Relaxed structures: Fd-3m LuRh2(100) on I-42m Cu2WS4(001)

1 cell of LuRh2(100) on 1 of Cu2WS4(001), with [01-1] along [100]; the film is strained by +3.3% and +3.3% in the plane and −3.6% along its normal. The learned potential PET-MAD placed the film on the substrate, for up to three pairs of terminations. DFT then relaxed up to 6 Å on each side of the interface, with the rest of the substrate held and the rest of the film rigid, and the same atoms of each slab alone.

The interface (8 Cu, 7 Lu, 14 Rh, 16 S and 4 W atoms), relaxed in r2SCAN+rVV10:
49
Lattice="5.3975 0 0 0 5.3975 0 0 0 44.8" pbc="T T F"
S 1.407 1.408 7.087
S 3.988 3.987 7.087
Cu 2.697 0 8.386
Cu 0 2.694 8.39
W 2.698 2.698 8.374
S 3.982 1.41 9.673
S 1.409 3.984 9.673
S 1.288 1.288 12.205
S 4.109 4.109 12.205
W 0 0 13.494
Cu 2.699 0 13.494
Cu 0 2.699 13.494
S 4.109 1.288 14.783
S 1.288 4.109 14.783
S 1.411 1.411 17.257
S 3.987 3.987 17.257
Cu 2.699 0 18.546
Cu 0 2.699 18.546
W 2.699 2.699 18.546
S 3.987 1.411 19.835
S 1.411 3.987 19.835
S 1.338 1.329 22.323
S 4.106 4.127 22.316
Cu 0.04 2.743 23.522
W 0.011 0.039 23.612
Cu 2.697 5.388 23.563
S 4.048 1.372 24.916
S 1.308 4.11 24.985
Rh 5.357 0.037 26.322
Rh 2.693 0.04 26.353
Lu 4.032 2.909 27.184
Rh 1.316 1.399 28.169
Rh 1.258 4.142 28.208
Lu 3.973 0.136 29.02
Rh 2.675 2.753 29.886
Rh 5.318 2.751 29.883
Lu 1.287 0.056 30.753
Rh 3.999 1.414 31.684
Rh 3.998 4.111 31.684
Lu 1.3 2.763 32.575
Rh 2.641 0.065 33.474
Rh 5.359 0.068 33.469
Lu 4.001 2.766 34.336
Rh 1.301 1.432 35.29
Rh 1.294 4.094 35.285
Lu 3.994 0.065 35.999
Rh 2.748 2.772 37.001
Rh 5.247 2.76 37.005
Lu 1.294 0.05 37.697

The strained slab of Fd-3m LuRh2(100) alone (7 Lu and 14 Rh atoms), relaxed in r2SCAN+rVV10:
21
Lattice="5.3975 0 0 0 5.3975 0 0 0 25.6" pbc="T T F"
Rh 2.716 0.09 7.213
Rh 5.297 0.09 7.212
Lu 4.005 2.789 7.855
Rh 1.307 1.435 8.891
Rh 1.307 4.143 8.891
Lu 4.006 0.09 9.634
Rh 2.707 2.789 10.574
Rh 5.305 2.789 10.574
Lu 1.307 0.091 11.436
Rh 4.006 1.44 12.386
Rh 4.005 4.138 12.386
Lu 1.307 2.79 13.276
Rh 2.648 0.091 14.175
Rh 5.366 0.094 14.17
Lu 4.008 2.792 15.038
Rh 1.308 1.458 15.992
Rh 1.301 4.12 15.986
Lu 4.001 0.091 16.7
Rh 2.755 2.798 17.702
Rh 5.254 2.786 17.706
Lu 1.302 0.076 18.399

The interface (8 Cu, 7 Lu, 14 Rh, 16 S and 4 W atoms), relaxed in r2SCAN+rVV10:
49
Lattice="5.3975 0 0 0 5.3975 0 0 0 43.2" pbc="T T F"
S 1.407 1.408 6.58
S 3.988 3.987 6.58
Cu 2.697 0 7.879
Cu 0 2.694 7.883
W 2.698 2.698 7.867
S 3.982 1.41 9.166
S 1.409 3.984 9.166
S 1.288 1.288 11.698
S 4.109 4.109 11.698
W 0 0 12.987
Cu 2.699 0 12.987
Cu 0 2.699 12.987
S 4.109 1.288 14.275
S 1.288 4.109 14.275
S 1.411 1.411 16.75
S 3.987 3.987 16.75
Cu 2.699 0 18.039
Cu 0 2.699 18.039
W 2.699 2.699 18.039
S 3.987 1.411 19.328
S 1.411 3.987 19.328
S 1.238 1.305 21.687
S 4.109 4.038 21.754
Cu 2.623 5.331 22.749
Cu 0.007 2.681 22.97
W 5.364 5.393 23.059
S 1.464 4.17 24.355
S 4.279 1.41 24.63
Lu 1.515 1.681 25.46
Rh 0.027 4.575 26.115
Rh 2.878 4.633 26.13
Lu 4.231 1.961 27.285
Rh 1.511 3.178 27.888
Rh 1.478 0.442 28.034
Lu 4.19 4.644 28.92
Rh 2.854 1.911 29.743
Rh 0.153 1.923 29.75
Lu 1.499 4.601 30.652
Rh 4.197 0.552 31.543
Rh 4.196 3.25 31.543
Lu 1.502 1.901 32.456
Rh 0.133 4.598 33.334
Rh 2.878 4.603 33.345
Lu 4.201 1.9 34.236
Rh 1.495 0.552 35.085
Rh 1.499 3.243 35.078
Lu 4.204 4.6 36.045
Rh 0.062 1.902 36.73
Rh 2.945 1.896 36.723

The strained slab of Fd-3m LuRh2(100) alone (7 Lu and 14 Rh atoms), relaxed in r2SCAN+rVV10:
21
Lattice="5.3975 0 0 0 5.3975 0 0 0 25.6" pbc="T T F"
Lu 1.488 1.479 7.214
Rh 0.035 4.65 7.932
Rh 2.943 4.652 7.932
Lu 4.187 1.873 8.939
Rh 1.489 3.098 9.471
Rh 1.488 0.402 9.774
Lu 4.188 4.6 10.585
Rh 0.143 1.934 11.442
Rh 2.838 1.933 11.44
Lu 1.49 4.616 12.333
Rh 4.189 0.568 13.223
Rh 4.187 3.266 13.223
Lu 1.493 1.916 14.137
Rh 0.124 4.614 15.015
Rh 2.87 4.619 15.026
Lu 4.192 1.916 15.916
Rh 1.487 0.567 16.766
Rh 1.49 3.259 16.759
Lu 4.196 4.616 17.726
Rh 0.053 1.918 18.411
Rh 2.936 1.912 18.404

The interface (8 Cu, 7 Lu, 14 Rh, 16 S and 4 W atoms), relaxed in r2SCAN+rVV10:
49
Lattice="5.3975 0 0 0 5.3975 0 0 0 44.8" pbc="T T F"
S 1.407 1.408 6.984
S 3.988 3.987 6.984
Cu 2.697 0 8.283
Cu 0 2.694 8.287
W 2.698 2.698 8.271
S 3.982 1.41 9.57
S 1.409 3.984 9.57
S 1.288 1.288 12.102
S 4.109 4.109 12.102
W 0 0 13.391
Cu 2.699 0 13.391
Cu 0 2.699 13.391
S 4.109 1.288 14.68
S 1.288 4.109 14.68
S 1.411 1.411 17.154
S 3.987 3.987 17.154
Cu 2.699 0 18.443
Cu 0 2.699 18.443
W 2.699 2.699 18.443
S 3.987 1.411 19.732
S 1.411 3.987 19.732
S 1.296 1.302 22.192
S 4.051 4.135 22.205
Cu 5.35 2.698 23.383
W 5.388 0.013 23.473
Cu 2.723 0.092 23.531
S 1.397 3.981 24.679
S 4.149 1.394 24.914
Rh 0.453 0.068 26.113
Lu 3.191 4.603 26.721
Rh 4.261 1.878 27.295
Rh 1.537 1.802 27.726
Lu 0.465 4.345 28.549
Rh 3.164 0.535 29.309
Rh 3.208 3.215 29.272
Lu 0.434 1.724 30.204
Rh 1.836 4.533 31.082
Rh 4.51 4.541 31.104
Lu 3.178 1.833 31.974
Rh 0.478 0.482 32.864
Rh 0.479 3.182 32.864
Lu 3.098 4.531 33.784
Rh 1.858 1.83 34.66
Rh 4.538 1.831 34.688
Lu 0.341 4.527 35.453
Rh 3.145 0.418 36.413
Rh 3.148 3.234 36.419
Lu 0.505 1.827 37.229
Rh 1.296 4.526 37.827

The strained slab of Fd-3m LuRh2(100) alone (7 Lu and 14 Rh atoms), relaxed in r2SCAN+rVV10:
21
Lattice="5.3975 0 0 0 5.3975 0 0 0 25.6" pbc="T T F"
Rh 0.431 0.012 6.973
Lu 3.12 4.596 7.573
Rh 1.716 1.83 8.399
Rh 4.537 1.826 8.397
Lu 0.42 4.411 9.294
Rh 3.129 0.546 10.149
Rh 3.128 3.254 10.077
Lu 0.435 1.771 10.99
Rh 1.776 4.547 11.91
Rh 4.46 4.545 11.935
Lu 3.141 1.849 12.791
Rh 0.441 0.498 13.682
Rh 0.442 3.198 13.682
Lu 3.061 4.547 14.601
Rh 1.821 1.846 15.477
Rh 4.501 1.847 15.506
Lu 0.304 4.543 16.271
Rh 3.108 0.434 17.23
Rh 3.111 3.25 17.237
Lu 0.468 1.843 18.047
Rh 1.26 4.542 18.645
